Relaxed structures from a DFT study of interstitial H in amorphous InGaZnO4 of low density (5.24 g/cm³)

They can include metastable forms and reference structures, such as a clean host or a free molecule. Learned potentials proposed many of the starting structures, and made any amorphous part.

A periodic cell (24 Ga, 24 In, 96 O and 24 Zn atoms), relaxed in r2SCAN:
168
Lattice="13.4954 0 0 0 13.4954 0 0 0 13.4954" pbc="T T T"
Zn 11.691 1.737 0.011
O 9.731 1.562 0.131
O 9.93 9.599 0.098
O 4.681 11.083 0.108
Ga 6.04 7.666 0.218
O 4.472 0.884 0.328
In 8.946 13.155 0.354
O 12.951 0.326 0.527
O 1.9 12.513 0.539
O 12.777 10.38 0.641
Ga 0.77 5.927 0.728
O 6.064 5.868 0.716
O 2.555 6.28 0.683
Zn 8.446 2.783 0.773
O 2.06 9.464 0.812
O 0.662 4.09 0.962
Ga 11.045 10.55 1.138
O 10.661 12.314 1.13
In 5.795 12.5 1.093
Zn 8.886 8.329 1.202
Zn 3.073 11.015 1.16
Zn 2.05 2.715 1.276
O 4.727 7.979 1.504
Zn 0.359 9.096 1.55
O 3.647 3.626 1.741
In 4.222 5.609 1.772
O 7.791 12.195 1.779
O 13.433 7.112 1.858
O 11.82 2.17 2.046
In 11.833 0.069 2.308
O 10.188 7.522 2.343
Zn 13.067 3.563 2.394
In 4.5 1.891 2.475
Zn 1.572 12.952 2.468
O 8.794 3.169 2.603
Zn 11.678 6.437 2.634
O 2.195 1.319 2.74
O 5.278 0.042 2.863
O 5.886 10.765 2.895
O 11.472 4.568 2.971
Zn 5.244 8.959 3.007
O 8.311 9.295 3.034
O 11.122 10.214 3.006
O 6.013 3.208 3.075
Ga 10.459 2.688 3.23
Ga 7.768 11.04 3.193
O 2.918 11.453 3.221
O 13.321 12.482 3.272
O 10.201 0.763 3.471
O 0.362 9.557 3.517
Ga 10.001 8.837 3.605
O 4.282 5.836 3.792
Ga 7.572 2.872 3.944
Zn 0.61 7.558 3.909
Ga 12.655 10.867 3.884
O 0.354 3.537 4.212
In 4.76 12.033 4.172
O 2.374 8.048 4.273
Zn 2.146 9.988 4.343
O 12.576 6.605 4.534
O 8.872 11.796 4.487
In 1.848 2.258 4.601
Ga 8.976 0.137 4.674
O 3.899 2.581 4.752
In 5.159 4.279 4.769
O 5.207 8.515 4.871
O 7.708 1.393 5.024
In 12.121 4.455 4.993
O 10.513 3.1 5.05
O 10.328 8.394 5.33
O 7.174 4.048 5.377
In 3.762 7.081 5.422
O 6.3 11.166 5.532
O 12.193 11.077 5.639
Zn 10.359 11.618 5.895
Ga 6.255 9.404 6.034
O 4.326 12.999 5.985
O 2.075 1.073 6.309
Zn 4.228 1.427 6.265
O 2.111 10.692 6.255
O 9.889 13.492 6.343
In 11.92 7.327 6.395
O 4.636 5.447 6.477
Zn 10.474 1.883 6.579
O 7.61 8.417 6.81
Ga 9.372 8.837 6.834
Zn 2.504 12.602 6.809
O 12.015 5.268 6.911
O 0.02 8.512 6.911
O 12.265 2.27 7.112
In 7.339 2.975 7.104
In 0.078 10.674 7.183
O 2.984 7.822 7.27
O 9.638 10.557 7.368
In 5.694 11.988 7.368
O 5.44 2.131 7.564
In 0.559 1.346 7.736
O 5.487 9.769 7.739
O 1.008 3.503 7.783
Ga 12.71 3.904 7.904
O 10.568 7.902 7.9
In 3.399 9.821 7.856
O 0.815 12.647 7.901
Zn 8.813 0.006 8.014
O 8.948 2.066 7.997
Ga 1.312 7.835 8.021
Ga 5.113 5.346 8.233
O 3.757 11.916 8.384
O 6.95 13.171 8.38
O 6.826 4.58 8.521
Zn 6.843 8.046 8.57
O 12.359 10.931 8.861
Zn 1.855 4.676 8.995
O 0.819 6.4 9.027
O 1.605 9.476 8.967
Ga 10.541 10.832 8.975
O 5.395 6.973 9.114
O 3.777 4.602 9.236
O 9.924 12.527 9.288
In 5.717 1.195 9.385
O 8.409 7.165 9.512
O 13.398 1.085 9.683
O 12.18 3.845 9.651
Ga 10.145 7.822 9.691
Ga 7.819 5.423 9.885
In 0.112 12.457 9.947
Zn 8.903 2.379 10.05
Ga 3.686 12.175 10.244
O 9.197 4.293 10.271
O 9.918 9.573 10.255
Zn 10.892 5.03 10.365
Ga 12.191 2.169 10.495
O 11.47 6.834 10.542
O 7.327 1.437 10.676
O 10.502 1.458 10.668
O 5.229 13.064 10.692
Ga 1.845 9.745 10.828
O 3.607 10.379 10.777
O 2.284 13.185 10.825
O 4.519 2.235 10.924
Ga 3.603 3.821 10.949
O 1.769 4.108 10.923
In 0.111 6.794 10.927
Ga 10.441 13.126 10.948
Zn 5.119 6.602 10.962
O 6.905 10.591 11.226
Zn 7.129 12.55 11.202
O 6.92 5.777 11.435
O 0.686 11 11.371
O 12.124 12.679 11.457
O 1.646 8.085 11.6
O 9.126 12.227 11.92
In 8.698 10.013 12.008
Zn 5.206 10.141 11.978
O 4.463 5.005 12.058
O 12.542 2.84 12.173
O 4.871 8.087 12.252
In 5.912 1.558 12.375
Ga 0.689 3.657 12.39
O 0.061 5.584 12.537
In 2.733 0.457 12.698
Ga 6.186 4.754 12.758
O 1.88 2.292 12.926
In 13.431 12.041 13.084
O 6.967 13.409 13.063
O 6.882 3.171 13.28
In 3.049 8.06 13.305
O 7.581 8.479 13.358

A periodic cell (24 Ga, 1 H, 24 In, 96 O and 24 Zn atoms, charge +1), relaxed in r2SCAN:
169
Lattice="13.4954 0 0 0 13.4954 0 0 0 13.4954" pbc="T T T"
O 9.983 9.566 0.014
Zn 11.744 1.734 0.099
O 9.775 1.569 0.178
O 4.656 11.062 0.187
O 4.497 0.941 0.334
Ga 6.02 7.768 0.289
In 8.934 13.179 0.288
O 1.947 12.515 0.431
O 13.013 0.255 0.649
O 12.836 10.343 0.553
Ga 0.724 5.927 0.724
O 6.078 5.963 0.745
O 2.515 6.302 0.709
Zn 8.493 2.807 0.82
O 0.627 4.099 0.971
O 10.669 12.289 1.014
O 2.126 9.307 1.127
Ga 11.086 10.529 1.052
In 5.837 12.472 1.141
Zn 2.168 2.906 1.195
Zn 8.926 8.345 1.178
Zn 3.063 11.161 1.292
O 4.633 8.047 1.511
Zn 0.174 9.041 1.619
O 3.781 3.691 1.682
In 4.239 5.698 1.795
Zn 1.072 0.034 1.901
O 13.386 7.089 1.872
H 2.527 8.918 1.927
O 7.851 12.415 1.867
O 11.857 2.093 2.114
O 10.267 7.538 2.292
Zn 13.119 3.491 2.449
In 11.661 13.485 2.375
In 4.484 1.881 2.457
O 2.121 1.472 2.648
O 8.808 3.181 2.65
Zn 11.628 6.34 2.656
O 5.052 13.452 2.838
O 8.483 9.364 2.928
O 11.251 10.226 2.924
O 6.081 10.813 2.881
O 11.493 4.486 3.003
Zn 4.931 9.238 2.998
O 6.034 3.113 3.098
Ga 7.915 11.08 3.132
O 3.404 10.75 3.249
O 13.314 12.54 3.205
Ga 10.476 2.702 3.265
O 10.131 0.785 3.513
Ga 10.125 8.862 3.558
O 0.407 9.535 3.551
O 4.389 5.821 3.805
Zn 0.569 7.469 3.944
Ga 12.748 10.913 3.864
Ga 7.589 2.811 3.978
O 2.356 7.874 4.202
In 4.891 11.962 4.234
O 0.374 3.539 4.262
O 12.527 6.551 4.544
Zn 2.183 9.815 4.471
O 8.974 11.778 4.485
In 1.845 2.219 4.6
Ga 8.952 0.11 4.733
O 3.897 2.532 4.729
In 5.179 4.221 4.769
O 5.085 8.628 4.88
O 7.652 1.328 5.065
O 10.495 3.086 5.094
In 12.127 4.403 5.056
O 10.381 8.438 5.298
O 7.181 3.996 5.401
In 3.802 7.037 5.408
O 12.254 11.11 5.614
O 6.394 11.174 5.608
Zn 10.422 11.624 5.909
Ga 6.263 9.39 6.007
O 4.353 12.942 6.017
Zn 4.24 1.379 6.247
O 2.087 1.038 6.301
O 2.121 10.64 6.272
In 11.906 7.309 6.401
O 9.889 13.482 6.382
O 4.639 5.393 6.484
Zn 10.475 1.87 6.625
O 7.616 8.378 6.745
Ga 9.368 8.844 6.779
Zn 2.526 12.564 6.819
O 0.026 8.48 6.903
O 12.046 5.264 6.957
O 12.281 2.288 7.101
In 7.32 2.944 7.14
O 2.978 7.775 7.231
In 0.09 10.647 7.177
O 9.648 10.552 7.347
In 5.731 11.953 7.439
O 5.432 2.056 7.588
In 0.568 1.336 7.72
O 1.026 3.482 7.827
O 5.526 9.716 7.755
In 3.436 9.752 7.829
Ga 12.733 3.895 7.949
O 10.54 7.899 7.869
O 0.829 12.629 7.884
O 8.934 2.037 8.022
Ga 1.317 7.79 8.005
Zn 8.8 13.478 8.046
Ga 5.107 5.319 8.245
O 3.765 11.837 8.387
O 6.812 4.546 8.549
Zn 6.827 8.048 8.527
O 6.962 13.106 8.537
O 12.37 10.908 8.851
Zn 1.876 4.646 9.039
O 1.64 9.421 8.956
Ga 10.548 10.809 8.955
O 0.857 6.389 9.07
O 5.394 6.952 9.109
O 3.798 4.545 9.264
O 9.984 12.52 9.267
In 5.654 1.188 9.441
O 8.385 7.164 9.483
O 13.361 1.078 9.654
O 12.198 3.837 9.697
Ga 10.118 7.817 9.659
Ga 7.815 5.423 9.883
In 0.094 12.466 9.91
Zn 8.882 2.388 10.056
O 9.903 9.566 10.231
Ga 3.648 12.134 10.228
O 9.198 4.296 10.255
Zn 10.886 5.031 10.348
Ga 12.165 2.143 10.512
O 11.457 6.839 10.509
O 7.268 1.521 10.697
O 10.469 1.453 10.675
O 5.161 13.049 10.719
Ga 1.828 9.739 10.789
O 3.579 10.369 10.844
O 2.253 13.176 10.776
In 0.075 6.795 10.931
Ga 10.443 13.119 10.935
O 4.423 2.175 11.046
Ga 3.629 3.837 11.001
O 1.793 4.128 10.982
Zn 5.194 6.63 10.973
Zn 7.079 12.53 11.15
O 6.877 10.581 11.22
O 0.652 10.982 11.314
O 6.967 5.803 11.458
O 12.143 12.745 11.476
O 1.579 8.137 11.684
O 9.107 12.227 11.875
In 8.685 10.011 11.979
Zn 5.196 10.185 12.03
O 4.509 5.034 12.079
O 12.539 2.781 12.202
O 4.882 8.111 12.26
In 5.97 1.614 12.436
Ga 0.664 3.64 12.389
O 0.025 5.58 12.534
In 2.865 0.538 12.559
Ga 6.232 4.819 12.812
O 1.803 2.236 12.955
In 13.453 12.032 13.012
O 6.939 13.365 13.033
In 3.047 8.001 13.221
O 6.943 3.231 13.317
O 7.558 8.57 13.399

A periodic cell (24 Ga, 1 H, 24 In, 96 O and 24 Zn atoms, charge +1), relaxed in HSE06:
169
Lattice="13.4954 0 0 0 13.4954 0 0 0 13.4954" pbc="T T T"
O 9.98 9.559 0.016
Zn 11.744 1.746 0.093
O 9.772 1.567 0.187
O 4.667 11.092 0.199
O 4.492 0.962 0.311
Ga 6.017 7.757 0.295
In 8.941 13.185 0.297
O 12.821 10.344 0.538
O 1.924 12.501 0.458
O 12.994 0.24 0.642
Ga 0.738 5.917 0.719
O 6.054 5.95 0.741
O 2.526 6.303 0.725
Zn 8.494 2.824 0.811
O 0.631 4.098 0.973
O 10.65 12.276 1.048
O 2.144 9.296 1.127
Ga 11.079 10.523 1.056
In 5.853 12.481 1.146
Zn 2.169 2.903 1.204
Zn 8.924 8.328 1.174
Zn 3.074 11.155 1.3
O 4.645 8.046 1.52
Zn 0.186 9.053 1.601
O 3.782 3.687 1.688
In 4.241 5.689 1.809
O 13.393 7.089 1.85
Zn 1.048 0.028 1.919
H 2.54 8.909 1.925
O 7.854 12.407 1.857
O 11.856 2.095 2.108
O 10.238 7.505 2.306
In 11.651 -0.001 2.367
In 4.491 1.89 2.452
Zn 13.125 3.484 2.454
O 8.808 3.183 2.65
Zn 11.637 6.342 2.641
O 2.106 1.472 2.663
O 5.038 13.459 2.817
O 8.488 9.368 2.92
O 11.256 10.182 2.917
O 6.086 10.829 2.884
O 11.504 4.489 2.995
Zn 4.951 9.241 3.007
O 6.023 3.117 3.11
Ga 7.919 11.08 3.126
O 13.278 12.534 3.203
Ga 10.478 2.709 3.26
O 3.417 10.758 3.263
O 10.145 0.793 3.514
O 0.41 9.546 3.534
Ga 10.111 8.836 3.558
O 4.36 5.803 3.811
Zn 0.57 7.478 3.92
Ga 12.733 10.903 3.856
Ga 7.584 2.813 3.973
O 2.351 7.877 4.222
In 4.895 11.979 4.222
O 0.377 3.53 4.272
O 12.532 6.56 4.546
Zn 2.181 9.818 4.467
O 8.972 11.783 4.473
In 1.852 2.223 4.606
Ga 8.954 0.112 4.714
O 3.891 2.546 4.745
In 5.174 4.225 4.774
O 5.112 8.596 4.875
O 7.647 1.313 5.017
In 12.139 4.418 5.035
O 10.525 3.095 5.084
O 10.369 8.412 5.298
O 7.169 3.982 5.404
In 3.803 7.042 5.405
O 12.247 11.102 5.603
O 6.364 11.172 5.598
Zn 10.411 11.628 5.907
Ga 6.245 9.395 6.015
O 4.332 12.946 5.999
O 2.065 1.049 6.303
Zn 4.245 1.385 6.256
O 2.088 10.643 6.278
In 11.909 7.301 6.401
O 9.88 13.487 6.367
O 4.657 5.417 6.477
Zn 10.471 1.874 6.609
O 7.613 8.411 6.766
Ga 9.374 8.828 6.782
Zn 2.504 12.57 6.815
O 12.063 5.256 6.935
O 13.494 8.483 6.949
O 12.272 2.264 7.125
In 7.309 2.981 7.16
O 2.957 7.792 7.216
In 0.065 10.655 7.17
O 9.678 10.53 7.344
In 5.693 11.952 7.416
O 5.441 2.074 7.593
In 0.56 1.337 7.727
O 5.481 9.741 7.731
O 1.006 3.476 7.842
In 3.408 9.765 7.817
Ga 12.715 3.881 7.939
O 10.534 7.868 7.867
O 0.805 12.631 7.885
O 8.917 2.053 8.009
Ga 1.315 7.798 8.022
Zn 8.789 13.483 8.028
Ga 5.106 5.342 8.24
O 3.745 11.845 8.386
O 6.937 13.123 8.447
Zn 6.856 8.018 8.528
O 6.815 4.575 8.552
O 12.36 10.919 8.845
O 1.661 9.413 8.98
Ga 10.54 10.81 8.959
Zn 1.858 4.645 9.051
O 0.867 6.41 9.106
O 5.401 6.966 9.11
O 3.79 4.576 9.243
O 9.947 12.506 9.277
In 5.698 1.176 9.423
O 8.407 7.15 9.496
O 13.369 1.066 9.659
O 12.174 3.822 9.682
Ga 10.134 7.813 9.662
Ga 7.825 5.419 9.901
In 0.079 12.461 9.903
Zn 8.898 2.381 10.056
O 9.907 9.559 10.233
Ga 3.663 12.151 10.229
O 9.199 4.293 10.281
Zn 10.895 5.022 10.382
Ga 12.175 2.138 10.505
O 11.465 6.84 10.529
O 10.486 1.44 10.672
O 7.302 1.464 10.694
O 5.192 13.045 10.683
Ga 1.842 9.758 10.803
O 2.288 13.19 10.811
In 0.075 6.826 10.948
O 3.582 10.397 10.866
Ga 10.437 13.111 10.933
O 4.511 2.213 10.989
Ga 3.661 3.836 10.961
O 1.822 4.073 10.976
Zn 5.201 6.641 10.975
Zn 7.088 12.54 11.193
O 6.895 10.59 11.263
O 0.668 11.01 11.309
O 6.967 5.805 11.464
O 12.134 12.721 11.464
O 1.57 8.165 11.71
O 9.121 12.226 11.902
In 8.696 10.008 11.986
Zn 5.196 10.193 12.043
O 4.513 5.035 12.055
O 12.554 2.783 12.19
O 4.871 8.113 12.275
In 5.971 1.614 12.415
Ga 0.689 3.62 12.38
O 0.077 5.577 12.517
In 2.839 0.506 12.612
Ga 6.221 4.816 12.805
O 1.796 2.212 12.976
In 13.437 12.029 13.006
O 6.944 13.392 13.058
In 3.048 7.986 13.227
O 6.942 3.23 13.293
O 7.558 8.539 13.393

A periodic cell (24 Ga, 1 H, 24 In, 96 O and 24 Zn atoms, charge +1), relaxed in r2SCAN:
169
Lattice="13.4954 0 0 0 13.4954 0 0 0 13.4954" pbc="T T T"
Zn 2.953 11.178 0.03
O 9.735 1.558 0.134
Zn 11.692 1.769 0.092
O 1.907 12.736 0.146
Ga 6.064 7.675 0.207
O 4.835 10.897 0.347
In 8.915 13.16 0.262
O 4.494 0.915 0.352
O 12.967 0.289 0.636
O 12.866 10.412 0.58
O 2.211 9.567 0.72
O 6.1 5.908 0.761
Ga 0.696 5.97 0.76
O 2.498 6.284 0.755
Zn 8.478 2.774 0.855
O 0.573 4.142 1.016
Zn 8.932 8.359 1.145
Ga 11.118 10.504 1.066
O 10.622 12.259 1.051
Zn 2.154 3.032 1.235
In 5.81 12.581 1.218
O 4.672 8.012 1.407
Zn 0.517 9.207 1.533
Zn 1.093 0.054 1.801
O 3.774 3.74 1.793
In 4.249 5.758 1.847
O 13.384 7.19 1.856
O 7.847 12.668 1.962
O 11.805 2.106 2.093
Zn 4.659 9.775 2.153
O 10.208 7.527 2.308
In 11.662 13.485 2.366
In 4.416 1.865 2.477
Zn 13.078 3.483 2.467
O 2.084 1.504 2.605
Zn 11.597 6.358 2.646
O 8.793 3.134 2.679
O 8.548 9.477 2.82
O 6.135 10.942 2.85
O 11.303 10.208 2.93
O 4.867 13.409 2.915
O 11.46 4.498 3.009
O 6.022 3.025 3.111
Ga 7.968 11.177 3.064
O 13.357 12.548 3.138
Ga 10.468 2.701 3.298
Ga 10.126 8.886 3.546
O 0.51 9.563 3.502
O 10.203 0.782 3.593
Zn 0.507 7.458 3.798
O 3.761 10.338 3.8
Ga 12.816 10.916 3.812
O 4.47 5.859 3.857
Ga 7.574 2.748 3.997
O 0.329 3.503 4.278
In 4.988 11.942 4.357
O 12.473 6.559 4.529
O 2.193 7.709 4.495
O 8.994 11.77 4.487
In 1.809 2.186 4.587
H 4.556 9.239 4.605
Zn 2.159 9.662 4.582
O 3.863 2.506 4.741
In 5.17 4.174 4.746
Ga 8.976 0.095 4.755
O 7.646 1.275 5.094
O 10.469 3.103 5.123
In 12.1 4.426 5.058
O 5.015 8.573 5.229
O 10.381 8.454 5.288
O 7.161 3.948 5.405
In 3.715 6.879 5.525
O 12.301 11.12 5.565
O 6.448 11.153 5.755
Zn 10.46 11.606 5.888
Ga 6.333 9.392 6.183
O 4.398 12.913 6.16
O 2.09 1 6.281
Zn 4.201 1.364 6.268
In 11.942 7.321 6.397
O 2.129 10.59 6.362
O 9.899 13.458 6.411
O 4.596 5.249 6.528
Zn 10.482 1.856 6.631
O 7.652 8.317 6.819
Ga 9.393 8.821 6.787
Zn 2.556 12.515 6.875
O 12.072 5.274 6.96
O 0.015 8.509 7
O 12.284 2.289 7.099
In 7.312 2.918 7.151
In 0.09 10.666 7.165
O 9.687 10.535 7.332
O 2.997 7.686 7.359
O 5.432 2 7.608
In 5.747 11.928 7.597
In 0.573 1.332 7.701
O 1.046 3.466 7.807
In 3.479 9.669 7.83
Ga 12.755 3.897 7.941
O 10.547 7.855 7.866
O 5.594 9.692 7.926
O 0.843 12.635 7.871
O 8.92 2.008 8.033
Ga 1.315 7.798 8.076
Zn 8.797 13.464 8.06
Ga 5.116 5.251 8.277
O 3.776 11.71 8.508
O 6.828 4.507 8.567
Zn 6.852 8.037 8.642
O 6.997 13.048 8.734
O 12.391 10.925 8.844
Ga 10.573 10.801 8.943
Zn 1.899 4.647 9
O 0.817 6.342 9.037
O 5.409 6.89 9.117
O 1.749 9.388 9.06
O 3.808 4.489 9.317
O 9.986 12.5 9.256
In 5.597 1.207 9.485
O 13.347 1.086 9.632
O 8.397 7.149 9.556
O 12.204 3.833 9.686
Ga 10.143 7.793 9.66
Ga 7.812 5.399 9.913
In 0.115 12.483 9.894
Zn 8.862 2.4 10.054
O 9.932 9.551 10.208
O 9.208 4.293 10.271
Zn 10.894 5.025 10.344
Ga 3.597 12.128 10.306
Ga 12.153 2.142 10.497
O 11.472 6.823 10.515
O 10.448 1.459 10.655
O 7.186 1.667 10.705
O 2.221 13.261 10.666
O 5.115 13.063 10.762
In 0.096 6.727 10.921
Ga 1.783 9.7 10.89
Ga 10.422 13.127 10.911
O 1.717 4.22 10.962
Zn 5.144 6.546 10.968
Zn 7.058 12.467 11.049
O 4.298 2.139 11.136
Ga 3.533 3.84 11.069
O 6.904 10.517 11.143
O 3.449 10.539 11.323
O 0.625 10.999 11.311
O 12.125 12.783 11.432
O 6.924 5.732 11.475
O 1.586 8.042 11.656
O 9.096 12.214 11.847
In 8.725 9.996 11.945
O 4.468 4.997 12.132
Zn 5.316 10.065 12.059
O 12.531 2.774 12.192
O 4.892 8.061 12.206
In 2.872 0.774 12.386
Ga 0.602 3.722 12.399
In 5.98 1.564 12.465
O 13.461 5.594 12.581
Ga 6.198 4.751 12.838
O 1.871 2.444 12.943
In 13.368 12.082 12.974
O 6.908 13.265 12.988
In 3.053 7.985 13.267
O 7.573 8.552 13.34
O 6.909 3.178 13.376
O 10.016 9.566 13.486

A periodic cell (24 Ga, 1 H, 24 In, 96 O and 24 Zn atoms, charge +1), relaxed in HSE06:
169
Lattice="13.4954 0 0 0 13.4954 0 0 0 13.4954" pbc="T T T"
O 10.014 9.565 0.004
Zn 2.956 11.188 0.046
O 9.738 1.562 0.149
Zn 11.699 1.782 0.092
O 1.896 12.737 0.149
Ga 6.062 7.666 0.216
O 4.497 0.923 0.335
In 8.93 13.172 0.286
O 4.84 10.921 0.354
O 12.951 0.28 0.633
O 12.855 10.425 0.56
Ga 0.718 5.96 0.748
O 2.215 9.57 0.715
O 6.077 5.898 0.757
O 2.517 6.287 0.756
Zn 8.488 2.799 0.852
O 0.582 4.147 1.022
Ga 11.116 10.509 1.072
O 10.613 12.256 1.09
Zn 2.152 3.019 1.24
Zn 8.929 8.351 1.155
In 5.82 12.589 1.225
O 4.68 8.013 1.413
Zn 0.512 9.226 1.517
Zn 1.087 0.057 1.8
O 3.784 3.724 1.767
In 4.248 5.736 1.848
O 13.398 7.182 1.834
O 7.849 12.648 1.953
O 11.81 2.111 2.096
Zn 4.676 9.777 2.158
O 10.19 7.507 2.324
In 11.665 0.001 2.366
In 4.418 1.87 2.48
Zn 13.085 3.486 2.473
O 2.083 1.502 2.628
Zn 11.609 6.364 2.629
O 8.793 3.14 2.686
O 8.549 9.476 2.831
O 6.135 10.957 2.849
O 11.309 10.177 2.926
O 4.874 13.42 2.904
O 11.47 4.506 3.002
O 6.01 3.029 3.129
Ga 7.967 11.174 3.069
O 13.337 12.544 3.135
Ga 10.472 2.708 3.296
Ga 10.12 8.871 3.549
O 0.513 9.575 3.487
O 10.214 0.79 3.588
Zn 0.509 7.469 3.778
O 3.767 10.34 3.805
Ga 12.807 10.912 3.807
O 4.422 5.83 3.853
Ga 7.569 2.754 3.998
O 0.336 3.502 4.288
In 4.974 11.949 4.339
O 12.478 6.574 4.53
O 2.18 7.712 4.516
O 8.992 11.778 4.482
In 1.814 2.195 4.598
H 4.572 9.212 4.588
Zn 2.16 9.665 4.578
Ga 8.984 0.1 4.738
O 3.856 2.523 4.759
In 5.165 4.179 4.754
In 12.113 4.446 5.037
O 7.653 1.27 5.062
O 10.504 3.115 5.114
O 5.043 8.538 5.178
O 10.377 8.438 5.29
O 7.146 3.936 5.416
In 3.71 6.886 5.518
O 12.298 11.115 5.558
O 6.417 11.143 5.727
Zn 10.453 11.61 5.889
O 4.372 12.917 6.132
Ga 6.313 9.387 6.165
O 2.07 1.017 6.289
Zn 4.198 1.373 6.284
In 11.946 7.317 6.397
O 2.096 10.592 6.369
O 9.9 13.465 6.396
O 4.615 5.282 6.519
Zn 10.479 1.864 6.618
O 7.647 8.344 6.819
Ga 9.399 8.807 6.788
O 12.093 5.27 6.938
Zn 2.532 12.521 6.865
O 13.486 8.509 7.045
O 12.278 2.264 7.125
In 7.296 2.941 7.173
In 0.066 10.671 7.161
O 2.98 7.709 7.341
O 9.713 10.514 7.331
In 5.714 11.923 7.55
O 5.425 2.026 7.628
In 0.566 1.335 7.715
O 1.026 3.463 7.823
In 3.45 9.685 7.828
Ga 12.736 3.884 7.931
O 10.542 7.828 7.863
O 5.55 9.702 7.882
O 0.823 12.64 7.873
O 8.906 2.026 8.023
Zn 8.79 13.47 8.037
Ga 1.315 7.801 8.092
Ga 5.114 5.265 8.271
O 3.766 11.72 8.497
O 6.83 4.532 8.571
Zn 6.861 8.007 8.617
O 6.963 13.081 8.605
O 12.379 10.942 8.838
Ga 10.564 10.803 8.949
Zn 1.874 4.642 9.026
O 0.832 6.367 9.091
O 5.408 6.896 9.117
O 1.764 9.377 9.082
O 3.803 4.497 9.29
O 9.936 12.482 9.274
In 5.647 1.165 9.465
O 13.356 1.079 9.645
O 8.409 7.14 9.551
O 12.175 3.819 9.669
Ga 10.148 7.789 9.658
Ga 7.821 5.402 9.926
In 0.107 12.483 9.888
Zn 8.873 2.399 10.055
O 9.938 9.544 10.215
O 9.206 4.295 10.299
Ga 3.618 12.132 10.298
Zn 10.903 5.013 10.383
Ga 12.154 2.137 10.492
O 11.467 6.826 10.537
O 10.456 1.443 10.652
O 7.2 1.639 10.706
O 5.159 13.034 10.731
O 2.258 13.266 10.681
In 0.076 6.785 10.945
Ga 1.794 9.717 10.902
Ga 10.412 13.117 10.913
Ga 3.576 3.815 11.022
O 1.755 4.13 10.96
Zn 5.154 6.553 10.971
O 4.326 2.118 11.124
O 6.923 10.51 11.196
Zn 7.052 12.451 11.166
O 3.462 10.546 11.314
O 0.643 11.027 11.304
O 12.115 12.757 11.421
O 6.937 5.751 11.483
O 1.564 8.076 11.689
O 9.105 12.213 11.887
In 8.744 9.986 11.958
O 4.494 4.972 12.092
Zn 5.31 10.055 12.071
O 12.525 2.791 12.179
O 4.881 8.055 12.223
In 2.874 0.777 12.392
Ga 0.622 3.698 12.387
In 5.981 1.579 12.457
O 0.026 5.584 12.555
Ga 6.205 4.756 12.828
O 1.815 2.383 12.98
In 13.366 12.092 12.964
O 6.918 13.305 13.025
In 3.056 7.99 13.285
O 7.576 8.523 13.345
O 6.922 3.185 13.352
